Relaxed structures: Au3Co on amorphous HfO2

The learned potential PET-MAD made the oxide and the electrode by melting and quenching. DFT then relaxed the atoms toward forces of 0.1 eV/Å.

A periodic stack of oxide and electrode (Au59Co19Hf42O84), relaxed in r2SCAN:
204
Lattice="10.5 0 0 0 10.5 0 0 0 27.529" pbc="T T T"
O 8.834 3.279 0.201
Hf 3.886 5.918 0.15
Hf 5.373 0.347 0.357
O 1.185 2.377 0.878
O 6.939 9.403 0.867
Hf 6.866 7.261 1.008
O 0.117 7.972 1.161
O 8.957 0.968 1.575
O 3.343 4.482 1.629
O 0.573 4.875 1.574
O 5.489 5.91 1.571
O 3.098 7.057 1.711
O 1.801 10.09 1.75
O 4.546 9.682 1.809
Hf 10.296 9.877 1.94
O 5.968 1.33 2.122
O 8.499 6.673 2.237
Hf 1.879 3.432 2.491
Hf 10.457 6.469 2.548
Hf 3.036 8.873 2.784
O 6.474 7.89 2.943
Hf 6.742 9.877 2.94
Hf 4.195 5.663 3.122
O 8.795 9.127 3.162
Hf 9.012 2.106 3.315
O 2.863 1.906 3.453
O 1.153 7.8 3.599
O 10.468 0.525 3.654
Hf 4.864 1.919 3.676
O 0.242 3.239 3.694
O 5.235 3.96 3.678
O 7.952 3.621 4.125
O 2.462 4.86 4.061
O 4.107 7.463 4.134
O 7.755 0.836 4.156
O 9.608 5.867 4.343
Hf 8.043 7.353 4.256
O 5.162 10.489 4.259
O 2.386 9.816 4.625
Hf 1.38 1.179 5.026
O 7.185 9.111 5.12
O 6.52 6.3 5.186
Hf 6.326 4.158 5.434
Hf 9.056 10.256 5.425
O 9.797 1.97 5.521
Hf 9.661 4.106 5.455
O 9.641 8.254 5.494
Hf 1.205 8.371 5.525
O 5.657 2.167 5.595
O 2.305 2.641 6.015
Hf 4.673 7.207 6.028
Hf 6.025 0.008 6.11
Hf 2.477 4.593 6.075
O 4.489 5.076 6.056
O 2.594 7.044 6.272
O 0.544 10.242 6.264
O 8.015 4.292 6.604
O 0.593 4.895 6.551
O 4.967 9.007 6.791
O 7.848 0.256 6.946
Co 7.506 4.289 8.335
Au 8.389 1.838 8.465
Au 0.111 6.458 8.728
Au 0.15 9.295 8.68
Au 5.528 5.909 8.81
Au 3.192 1.641 9.01
Au 2.889 6.935 8.982
Au 5.732 2.59 9.087
Au 3.232 4.289 9.061
Au 0.493 1.454 9.311
Co 8.065 6.145 9.284
Au 9.796 3.94 9.462
Au 2.754 9.563 9.552
Au 5.358 0.045 10.025
Co 9.035 7.939 10.018
Au 6.449 8.039 10.229
Au 8.237 10.385 10.399
Au 6.916 4.396 10.867
Au 1.486 3.81 11.168
Au 4.287 6.351 11.422
Au 1.449 6.667 11.389
Au 9.239 5.782 11.541
Au 0.337 9.313 11.501
Au 2.167 1.115 11.687
Au 9.532 2.071 11.692
Au 4.312 3.255 11.715
Co 8.334 8.358 12.064
Au 3.773 9.061 12.092
Au 6.78 1.97 12.253
Co 6.448 9.892 12.449
Co 6.151 7.577 12.814
Co 8.701 0.016 13.145
Au 4.34 0.991 13.406
Au 5.997 5.024 13.372
Au 2.887 4.871 13.478
Co 1.561 8.099 13.564
Au 0.766 3.018 13.691
Co 8.148 6.663 13.688
Au 0.18 5.8 13.831
Co 9.85 8.346 13.808
Au 0.733 0.179 13.91
Co 4.082 7.175 13.96
Co 7.578 8.859 14.246
Au 8.633 2.428 14.432
Co 5.252 9.164 14.357
Co 6.835 0.483 14.546
Co 2.983 9.242 14.733
Co 6.312 7.143 15.099
Au 5.952 2.822 15.213
Au 3.069 2.814 15.434
Au 7.869 4.9 15.541
Au 2.253 6.573 15.677
Co 8.582 7.593 15.812
Au 4.635 5.194 15.858
Au 9.028 0.052 16.114
Au 4.582 0.409 16.171
Au 0.472 8.562 16.16
Au 0.175 2.777 16.31
Co 6.755 9.291 16.325
Au 1.812 0.464 16.427
Au 10.326 5.651 16.514
Au 4.368 8.043 16.621
Au 6.757 1.279 17.616
Au 6.684 6.737 17.693
Au 6.443 4.009 18.027
Au 3.606 1.779 18.401
Au 3.719 4.454 18.406
Au 8.988 8.141 18.421
Au 8.88 2.739 18.544
Au 1.659 6.931 18.53
Au 0.992 4.277 18.666
Co 8.863 0.16 18.802
Au 8.85 5.409 18.804
Au 6.355 9.304 18.794
Au 3.502 9.601 18.796
Au 0.858 1.608 18.936
Au 0.784 9.468 18.976
Au 4.341 7.025 19.206
O 5.852 1.992 20.624
O 8.584 0.307 20.683
Hf 4.403 3.247 20.862
O 6.05 9.332 21.055
O 0.305 5.5 21.302
O 7.754 6.864 21.385
O 3.085 4.778 21.461
O 4.95 6.97 21.471
Hf 6.77 0.576 21.583
Hf 1.302 3.847 21.604
Hf 10.316 0.292 21.698
O 3.011 2.223 21.824
O 0.005 2.288 21.957
O 1.743 10.204 22.129
O 5.513 4.302 22.281
Hf 9.353 6.311 22.337
Hf 6.455 7.93 22.421
O 10.047 8.671 22.405
Hf 4.14 5.862 22.865
O 7.536 1.875 23.014
O 8.813 4.399 22.989
O 5.165 0.713 23.149
Hf 3.217 0.699 23.239
Hf 1.455 8.444 23.224
O 2.376 6.678 23.343
O 7.276 9.748 23.377
Hf 6.971 3.723 23.476
O 9.842 0.561 23.641
O 1.15 3.838 23.601
O 8.098 7.307 23.932
O 3.21 9.271 23.941
Hf 9.924 2.666 24.039
O 0.022 6.579 24.063
O 5.148 7.338 24.054
Hf 9.066 9.157 24.393
O 3.578 4.64 24.483
Hf 6.634 0.851 24.778
O 5.657 2.742 24.894
Hf 1.573 5.428 24.902
O 0.652 9.059 24.882
O 2.716 1.527 25.006
O 7.182 4.964 25.034
O 8.184 2.536 25.248
O 10.034 4.368 25.393
Hf 8.889 6.182 25.544
Hf 4.191 8.416 25.563
O 8.212 10.433 25.705
Hf 3.856 3.134 25.801
O 5.324 10.109 25.884
O 0.191 1.99 26.052
O 2.713 6.94 26.135
O 9.252 8.065 26.168
O 2.214 4.199 26.556
Hf 7.052 3.836 26.694
O 0.361 6.129 26.668
O 2.562 9.457 26.689
Hf 0.792 8.171 26.79
Hf 1.85 0.831 27.018
O 5.068 4.284 27.005
Hf 8.94 1.256 27.053
O 6.773 1.643 27.051
O 5.2 7.401 27.058
Hf 0.241 3.948 27.298
O 7.776 5.791 27.273
O 3.759 1.575 27.393
O 0.001 10.269 27.384

A periodic stack of oxide and electrode (Au59Co19Hf42O84), relaxed in r2SCAN:
204
Lattice="10.5 0 0 0 10.5 0 0 0 27.0725" pbc="T T T"
O 0.857 0.531 0.03
O 6.793 8.413 0.132
Hf 5.511 2.722 0.239
O 9.392 7.621 0.377
Hf 7.722 10.196 0.404
O 4.73 0.83 0.576
O 7.297 1.625 0.746
Hf 2.564 7.08 0.947
O 1.124 5.368 0.953
O 3.93 8.665 1.061
O 3.883 3.022 1.528
O 9.386 10.007 1.625
O 2.433 0.474 1.819
O 9.628 2.738 1.835
O 6.986 6.387 1.809
Hf 5.618 7.934 1.802
Hf 0.411 0.965 1.939
O 4.222 6.22 1.859
O 6.194 3.656 1.966
O 1.442 8.117 2.218
O 6.73 9.601 2.23
Hf 9.968 8.029 2.356
Hf 0.261 4.389 2.538
Hf 4.149 1.193 2.585
O 9.445 5.989 2.614
Hf 7.676 2.45 2.687
Hf 4.273 4.474 2.843
O 1.202 2.527 3.102
O 2.297 4.878 3.337
O 6.128 1.237 3.447
Hf 7.564 6.096 3.729
O 0.49 10.321 3.688
O 8.491 8.111 3.836
O 8.228 4.037 3.903
O 8.604 1.052 4.01
O 5.944 7.708 3.957
O 3.722 10.248 3.96
O 3.837 2.567 4.193
Hf 7.23 9.991 4.182
O 5.622 4.958 4.282
O 0.486 7.537 4.332
Hf 2.011 9.193 4.578
O 0.295 4.607 4.666
O 3.149 7.415 4.679
Hf 1.841 2.96 4.92
Hf 1.751 6 5.165
Hf 10.111 0.525 5.432
O 2.043 1.068 5.587
O 8.537 6.109 5.564
O 5.803 9.918 5.622
Hf 4.835 7.992 5.661
Hf 4.108 0.682 5.85
O 10.28 2.501 5.786
Hf 8.938 4.096 5.836
O 8.618 9.684 5.773
O 2.909 4.481 5.9
Hf 9.672 7.844 5.859
O 0.636 9.358 6.08
Hf 5.145 4.306 6.167
O 7.063 3.761 6.327
O 3.363 9.331 6.293
O 5.138 6.286 6.583
O 0.614 6.565 6.682
O 4.601 2.37 6.879
Au 10.249 0.808 8.604
Au 7.521 1.096 8.636
Au 8.872 8.916 8.647
Au 2.484 0.418 8.739
Au 1.837 3.073 8.713
Au 9.494 3.529 8.688
Co 4.48 2.324 8.802
Au 1.283 5.724 8.835
Au 8.867 6.21 8.774
Au 6.44 7.747 8.795
Au 3.727 7.741 8.937
Au 6.69 3.737 9.012
Au 4.008 4.934 8.987
Au 1.069 8.498 9.004
Au 5.115 10.277 9.2
Co 5.875 1.844 10.795
Au 6.088 5.752 10.766
Co 3.584 1.47 10.971
Au 0.929 1.73 11.007
Co 1.971 4.376 11.003
Au 7.49 9.99 10.961
Au 8.636 2.018 11.135
Au 2.932 9.267 11.11
Co 4.27 3.636 11.176
Au 8.899 4.839 11.238
Co 5.465 8.224 11.305
Au 10.35 9.576 11.294
Au 0.513 6.685 11.381
Au 3.443 6.471 11.714
Au 8.214 7.441 11.686
Co 5.159 10.449 12.032
Au 6.734 3.735 12.55
Co 2.536 2.876 12.634
Co 4.754 2.045 12.899
Au 10.152 3.305 13.088
Co 5.717 6.719 13.167
Co 6.597 8.98 13.236
Co 0.298 0.752 13.265
Co 4.295 8.595 13.347
Au 2.81 0.371 13.389
Au 7.311 1.091 13.405
Au 1.528 8.347 13.411
Au 4.288 4.526 13.635
Au 1.535 5.236 13.569
Au 9.2 9.26 13.858
Co 5.137 0.032 14.412
Au 8.008 6.803 14.435
Co 1.514 2.311 14.567
Au 8.124 4.048 15.003
Co 5.661 8.021 15.102
Au 3.261 6.851 15.162
Au 9.38 1.504 15.289
Au 5.761 2.549 15.352
Au 0.139 6.986 15.38
Au 0.95 10.092 15.534
Au 5.844 5.519 15.692
Au 0.261 4.192 15.844
Au 7.204 10.028 15.845
Co 3.901 9.245 15.875
Au 3.333 1.274 16.018
Au 3.076 4.153 16.057
Au 8.343 7.793 17.014
Co 5.545 8.127 17.317
Au 9.459 10.366 17.743
Au 9.523 2.69 17.828
Au 7.017 1.458 17.93
Au 1.801 2.733 18.12
Au 7.048 4.192 18.093
Au 9.498 5.486 18.094
Au 0.386 7.991 18.071
Au 3.101 7.983 18.068
Au 1.767 10.441 18.146
Au 4.59 2.789 18.154
Au 1.751 5.541 18.179
Au 4.527 5.598 18.186
Au 4.599 10.454 18.19
Co 6.978 9.467 18.511
Au 6.875 6.778 19.119
O 9.21 2.061 20.218
O 7.128 9.699 20.334
O 1.967 2.017 20.474
Hf 8.655 4.215 20.655
O 5.659 1.903 20.841
Hf 3.743 1.258 20.938
Hf 7.588 1.093 21.044
O 4.909 7.388 20.995
O 5.151 4.635 21.217
O 7.842 5.915 21.233
O 2.311 5.394 21.321
O 0.679 10.244 21.271
Hf 0.295 1.702 21.548
O 10.421 3.988 21.476
O 3.967 9.955 21.536
Hf 5.707 9.05 21.637
O 7.598 3.128 21.895
O 10.086 7.057 21.917
Hf 4.002 5.994 22.052
O 9.043 0.862 22.53
Hf 5.633 3.274 22.501
Hf 0.777 5.518 22.526
Hf 0.457 8.811 22.539
O 6.58 0.243 22.671
O 3.891 2.059 22.75
O 2.042 7.532 22.86
Hf 8.23 6.788 23.03
O 6.521 8.085 23.24
O 1.129 1.919 23.397
O 4.121 4.362 23.535
O 9.286 5.135 23.631
O 9.178 8.638 23.568
O 6.638 5.105 23.835
O 1.663 4.635 24.094
O 4.345 6.875 24.068
Hf 7.78 0.766 24.213
O 6.671 2.459 24.347
Hf 2.789 2.85 24.343
O 0.906 9.545 24.433
Hf 8.137 3.942 24.813
Hf 2.57 7.721 24.831
O 9.184 2.221 24.893
O 0.541 6.829 24.946
Hf 0.444 1.154 25.247
Hf 5.032 5.164 25.18
O 8.055 7.248 25.226
Hf 5.869 8.349 25.203
O 2.676 1.066 25.386
O 4.007 9.095 25.425
Hf 9.892 8.386 25.526
O 6.658 10.209 25.53
O 9.156 10.331 25.824
O 1.112 3.044 25.902
O 4.224 3.412 25.882
Hf 0.811 4.999 26
O 2.82 6.096 26.142
O 9.245 4.931 26.343
O 6.724 4.343 26.378
O 5.674 6.639 26.361
O 1.776 8.488 26.652
Hf 2.923 10.305 26.945
Hf 7.749 6.28 26.987

A periodic stack of oxide and electrode (Au59Co19Hf42O84), relaxed in r2SCAN:
204
Lattice="10.5 0 0 0 10.5 0 0 0 27.0183" pbc="T T T"
Hf 7.75 6.514 0.017
Hf 2.696 6.92 0.075
Hf 2.297 9.984 0.069
O 0.415 0.31 0.193
O 5.485 0.645 0.247
Hf 0.46 4.406 0.525
Hf 5.956 9.261 0.726
O 7.326 2.199 1.138
O 9.415 6.179 1.051
O 6.665 5.239 1.177
Hf 9.342 1.004 1.36
O 9.518 3.322 1.362
O 1.337 6.092 1.529
O 7.076 7.729 1.548
O 2.139 8.515 1.54
O 4.096 2.664 1.555
O 3.921 6.09 1.591
O 2.936 0.345 1.794
O 1.826 3.708 2.006
Hf 0.054 7.709 2.037
O 9.495 9.461 2.082
Hf 5.631 1.468 2.158
Hf 7.78 3.977 2.24
O 4.716 8.615 2.266
O 6.745 10.246 2.414
O 0.466 1.398 2.565
Hf 5.582 6.748 2.591
Hf 2.499 2.005 2.978
Hf 2.555 5.311 3.11
Hf 3.024 9.294 3.271
O 6.611 2.743 3.488
O 8.692 0.985 3.556
O 6.415 5.212 3.652
O 9.327 7.385 3.696
O 1.417 7.945 3.674
Hf 8.098 9.319 3.704
O 4.409 0.885 3.755
O 8.946 4.611 3.769
O 4.019 6.439 4.138
O 1.953 0.213 4.233
O 3.533 3.663 4.153
O 6.829 7.798 4.169
Hf 0.058 0.88 4.501
O 1.093 5.435 4.504
O 1.211 2.718 4.687
Hf 7.783 6.146 4.943
O 9.866 9.491 5.083
Hf 7.552 1.994 5.151
O 4.097 8.993 5.196
O 6.865 0.07 5.312
Hf 5.472 4.294 5.292
Hf 0.361 7.551 5.34
Hf 10.176 4.195 5.376
Hf 4.762 0.425 5.678
O 9.479 2.202 5.716
O 7.506 4.077 5.773
O 5.638 2.335 5.927
O 9.523 6.109 6.045
Hf 2.582 3.29 6.145
O 6.005 6.179 6.068
Hf 4.024 7.107 6.054
O 2.072 7.34 6.298
O 3.215 1.471 6.397
O 3.838 4.866 6.422
O 0.88 3.937 7.012
Au 7.084 10.197 8.091
Au 9.586 8.961 8.384
Au 4.365 9.729 8.487
Au 10.485 1.151 8.555
Au 8.056 2.494 8.633
Co 0.789 3.668 8.84
Au 1.744 9.083 8.964
Au 5.373 1.907 9.056
Au 3.478 4.303 9.106
Au 3.996 7.061 9.129
Au 2.628 1.621 9.164
Au 6.268 4.652 9.251
Au 9.061 5.171 9.255
Au 1.247 6.259 9.311
Au 6.87 7.423 9.304
Co 6.084 9.715 10.375
Au 8.52 0.189 10.499
Au 9.559 7.465 10.726
Au 9.696 2.901 10.891
Au 0.914 0.347 11.091
Au 1.731 3.926 11.221
Au 3.563 9.82 11.33
Au 6.912 2.71 11.371
Co 5.29 7.882 11.467
Au 4.067 5.612 11.632
Au 4.107 2.137 11.658
Au 7.136 5.854 11.758
Co 7.45 8.664 11.871
Co 9.782 5.235 12.16
Au 1.325 8.31 12.285
Co 9.596 9.5 12.475
Au 5.987 0.276 12.682
Co 3.711 7.772 13.024
Au 8.762 1.392 13.19
Co 0.157 3.388 13.224
Co 8.299 3.966 13.297
Au 1.642 5.797 13.294
Au 5.604 4.111 13.402
Au 8.937 7.179 13.613
Au 0.994 0.957 13.75
Au 2.756 3.268 13.773
Co 7.904 9.569 13.921
Au 6.062 7.686 13.997
Au 3.377 10.055 14.218
Co 4.71 1.801 14.371
Co 9.939 5.014 14.546
Au 4.061 5.93 14.846
Co 2.227 7.877 14.795
Au 10.498 9.162 14.99
Au 7.043 2.559 15.228
Au 7.433 5.335 15.442
Co 0.457 6.677 15.541
Au 5.828 10.311 15.54
Au 10.091 2.621 15.626
Au 8.467 0.375 16.038
Au 2.619 1.452 16.094
Au 1.734 4.433 16.07
Au 7.892 8.088 16.084
Co 4.216 8.272 16.142
Au 4.611 3.602 16.311
Co 2.202 9.142 16.731
Co 2.45 6.852 16.823
Au 9.726 4.885 17.32
Au 0.333 0.27 17.405
Au 5.333 6.186 17.424
Co 4.119 10.29 17.494
Au 0.113 7.763 17.807
Au 6.943 4.021 18.133
Au 6.484 1.117 18.202
Au 9.009 2.215 18.324
Au 1.29 2.74 18.295
Au 6.011 8.762 18.256
Au 7.968 6.691 18.427
Au 2.967 5.112 18.498
Co 3.508 8.04 18.503
Au 3.992 2.089 18.594
Au 8.578 9.59 18.586
Au 2.325 10.291 19.226
O 3.778 4.195 20.392
O 3.607 7.815 20.387
O 0.596 6.724 20.465
O 0.464 10.187 20.744
O 0.84 3.002 20.828
O 9.032 4.782 20.889
O 6.144 6.332 20.878
O 6.422 2.604 21.223
Hf 7.134 4.601 21.209
Hf 0.467 4.889 21.328
Hf 4.007 6.001 21.345
Hf 0.039 8.292 21.435
O 8.542 8.477 21.414
Hf 4.411 2.631 21.467
Hf 6.654 8.186 21.715
O 5.789 9.99 21.68
O 3.057 0.956 21.849
Hf 0.265 1.369 21.765
Hf 3.583 9.357 21.861
O 8.863 1.307 22.212
O 2.349 5.453 22.405
O 5.119 4.457 22.495
O 4.555 7.569 22.636
O 1.726 8.798 22.624
Hf 6.932 1.23 22.774
O 7.581 5.177 23.076
O 10.225 7.231 23.235
O 4.925 1.843 23.283
O 0.103 4.524 23.279
O 1.077 1.604 23.584
O 6.824 8.162 23.688
O 4.022 9.739 23.842
Hf 3.133 1.12 24.053
O 7.238 2.66 24.196
Hf 9.196 5.711 24.274
Hf 6.049 4.394 24.411
Hf 1.905 4.962 24.401
O 6.842 0.208 24.543
O 3.063 3.317 24.467
O 9.805 9.884 24.54
Hf 0.865 8.398 24.57
Hf 4.872 7.915 24.659
O 2.466 6.969 24.85
O 4.988 5.978 25.01
O 1.764 10.163 25.047
Hf 8.033 9.168 25.127
Hf 0.194 1.239 25.431
O 8.985 7.389 25.517
O 7.69 5.078 25.587
O 0.174 5.256 25.64
O 5.432 3.186 26.015
O 3.261 1.184 26.115
Hf 6.957 1.653 26.069
O 6.444 8.047 26.128
O 8.982 1.81 26.187
O 1.141 2.816 26.398
O 2.583 4.944 26.507
O 1.027 8.143 26.587
O 3.947 8.572 26.558
Hf 3.491 3.087 26.657
O 7.854 10.135 26.913

A periodic stack of oxide and electrode (Au59Co19Hf42O84), relaxed in r2SCAN:
204
Lattice="10.5 0 0 0 10.5 0 0 0 27.1933" pbc="T T T"
O 9.459 0.245 0.084
O 8.936 8.236 0.09
Hf 5.386 4.459 0.211
Hf 2.994 7.128 0.235
O 4.697 0.499 0.322
Hf 3.059 1.987 0.481
Hf 7.215 7.159 0.732
O 1.122 1.359 0.764
O 8.919 5.907 1.036
O 8.851 2.801 1.111
O 7.104 10.213 1.096
O 1.236 6.476 1.295
O 3.011 8.904 1.409
O 3.815 5.678 1.513
Hf 6.98 1.819 1.611
O 5.119 2.903 1.656
O 5.474 7.782 1.742
O 6.562 5.368 1.821
O 0.566 9.466 1.817
Hf 4.919 9.781 1.893
O 2.626 3.419 1.951
Hf 9.071 9.579 2.028
Hf 8.726 4.45 2.345
O 3.225 0.912 2.409
O 7.964 7.938 2.564
Hf 1.863 5.205 2.694
O 0.135 3.919 2.833
O 8.559 0.746 2.934
O 5.744 0.849 3.079
O 7.371 3.135 3.092
Hf 5.105 6.034 3.111
Hf 2.027 9.954 3.174
Hf 4.003 2.687 3.408
O 4.139 9.438 3.813
O 3.213 6.315 3.968
O 0.948 0.914 4.094
O 5.301 4.258 4.203
O 8.352 5.387 4.197
O 9.576 9.095 4.157
O 0.689 5.916 4.316
O 2.454 3.814 4.405
Hf 0.604 2.8 4.47
Hf 7.714 7.831 4.517
O 5.752 7.237 4.607
O 1.914 8.776 4.95
Hf 8.694 0.564 4.964
O 9.172 2.606 4.956
O 7.158 9.646 5.007
Hf 5.36 0.3 5.11
O 4.025 1.703 5.116
Hf 7.125 3.549 5.061
Hf 3.885 8.03 5.41
O 6.905 1.626 5.606
Hf 2.091 5.454 5.765
Hf 9.594 5.444 5.918
Hf 0.12 8.581 5.924
O 8.904 7.379 6.036
O 0.589 4.017 6.181
O 4.686 9.457 6.422
O 9.863 10.338 6.408
O 7.919 4.548 6.578
O 3.535 6.513 6.617
O 0.704 6.652 6.693
Au 4.583 5.016 8.632
Au 5.23 2.357 8.78
Au 0.212 1.317 8.923
Au 7.286 4.491 8.897
Au 0.942 9.004 8.889
Au 8.693 9.45 8.915
Au 2.983 0.717 8.957
Au 8.004 1.728 8.973
Au 2.276 3.429 9.037
Au 5.878 10.165 8.983
Au 3.611 8.54 9.138
Au 10.004 3.976 9.223
Au 6.267 7.358 9.298
Au 1.377 6.232 9.42
Au 9.021 6.677 9.351
Au 3.808 6.448 10.81
Co 4.814 3.819 10.995
Au 1.253 0.163 11.207
Au 10.147 8.379 11.32
Au 7.287 9.298 11.26
Au 6.362 1.506 11.38
Au 9.128 1.179 11.584
Au 3.616 1.57 11.638
Au 7.303 4.249 11.554
Au 2.29 4.274 11.705
Au 10.264 5.377 11.721
Au 8.088 6.845 12.54
Au 5.398 7.673 12.66
Au 3.107 9.376 12.734
Co 4.858 5.112 12.807
Au 1.244 2.089 13.209
Co 5.243 2.959 13.207
Au 9.38 3.429 13.532
Au 2.816 6.616 13.546
Co 8.777 9.249 13.461
Co 0.497 9.721 13.482
Co 0.273 7.307 13.58
Au 6.14 10.199 13.559
Co 9.522 0.854 14.045
Co 3.271 3.94 14.041
Co 0.983 4.873 14.045
Au 7.019 4.795 14.194
Au 3.727 1.084 14.403
Au 7.22 2.047 14.73
Co 9.31 5.878 14.773
Co 4.295 8.52 14.889
Co 1.826 8.578 14.929
Au 7.137 7.784 15.015
Au 4.877 5.95 15.41
Co 9.709 8.246 15.392
Co 8.296 10.226 15.55
Co 0.892 6.651 15.742
Au 1.795 2.475 15.937
Au 4.874 3.191 15.924
Co 2.465 4.971 15.923
Co 0.07 4.476 16.149
Au 0.436 10.457 16.092
Au 5.765 0.168 16.21
Au 9.495 2.168 16.401
Co 2.948 7.32 16.522
Au 3.108 10.032 16.647
Au 7.947 4.375 16.716
Co 9.515 6.374 17.059
Au 5.438 8.06 17.193
Au 8.282 8.565 17.603
Au 0.692 8.275 17.845
Au 7.634 0.862 18.026
Au 1.382 5.519 18.24
Au 3.2 3.2 18.281
Au 6.043 3.462 18.449
Au 4.178 5.747 18.378
Au 6.959 6.211 18.628
Au 4.757 0.921 18.665
Au 1.933 0.671 18.821
Au 3.266 8.407 18.942
Au 9.32 4.956 19.2
Au 0.659 2.967 19.459
Au 6.344 9.118 19.46
O 8.909 1.353 19.827
O 10.421 8.778 20.192
Hf 10.281 0.142 20.666
O 5.48 1.952 21.056
Hf 7.423 1.846 21.177
O 7.717 3.75 21.168
O 1.582 5.908 21.221
O 3.578 8.048 21.226
Hf 10.364 7.068 21.282
O 5.621 5.728 21.491
O 8.295 7.401 21.614
O 6.073 9.633 21.604
O 3.209 4.023 21.654
Hf 3.714 6.08 21.664
O 3.128 0.677 21.924
O 8.659 10.456 21.925
Hf 1.165 4.04 22.071
Hf 7.48 5.495 22.186
O 9.709 5.336 22.314
Hf 4.17 9.536 22.379
O 0.568 0.545 22.5
Hf 4.193 2.434 22.47
Hf 7.417 8.796 22.823
O 0.5 7.924 22.861
O 7.5 1.75 23.199
O 10.233 2.948 23.156
Hf 9.428 1.031 23.664
O 2.387 2.715 23.654
O 3.597 6.497 23.654
O 6.879 6.941 23.654
O 1.342 5.064 23.832
O 2.64 9.175 23.833
Hf 2.087 0.664 23.927
O 5.142 3.445 23.932
O 4.276 0.819 24.007
O 7.721 4.44 24.007
O 5.457 8.953 23.975
Hf 1.619 7.313 24.335
Hf 9.687 4.596 24.352
O 8.499 9.687 24.369
Hf 6.785 2.711 24.862
O 10.034 6.59 24.912
Hf 5.426 7.03 25.062
O 0.372 0.591 25.155
Hf 2.81 4.245 25.202
O 8.897 2.301 25.301
O 6.502 0.707 25.587
Hf 4.674 10.165 25.602
O 3.962 8.217 26.035
O 2.696 0.364 26.057
O 4.232 5.622 26.088
O 1.866 5.939 26.077
O 1.651 3.103 26.326
O 1.2 8.211 26.28
O 6.45 8.465 26.337
Hf 7.876 9.878 26.261
O 4.119 3.155 26.41
O 10.01 4.476 26.376
O 6.597 5.926 26.441
Hf 10.196 2.462 26.866
O 6.745 3.084 26.891
Hf 10.351 6.49 26.879
Hf 0.952 10.102 26.974
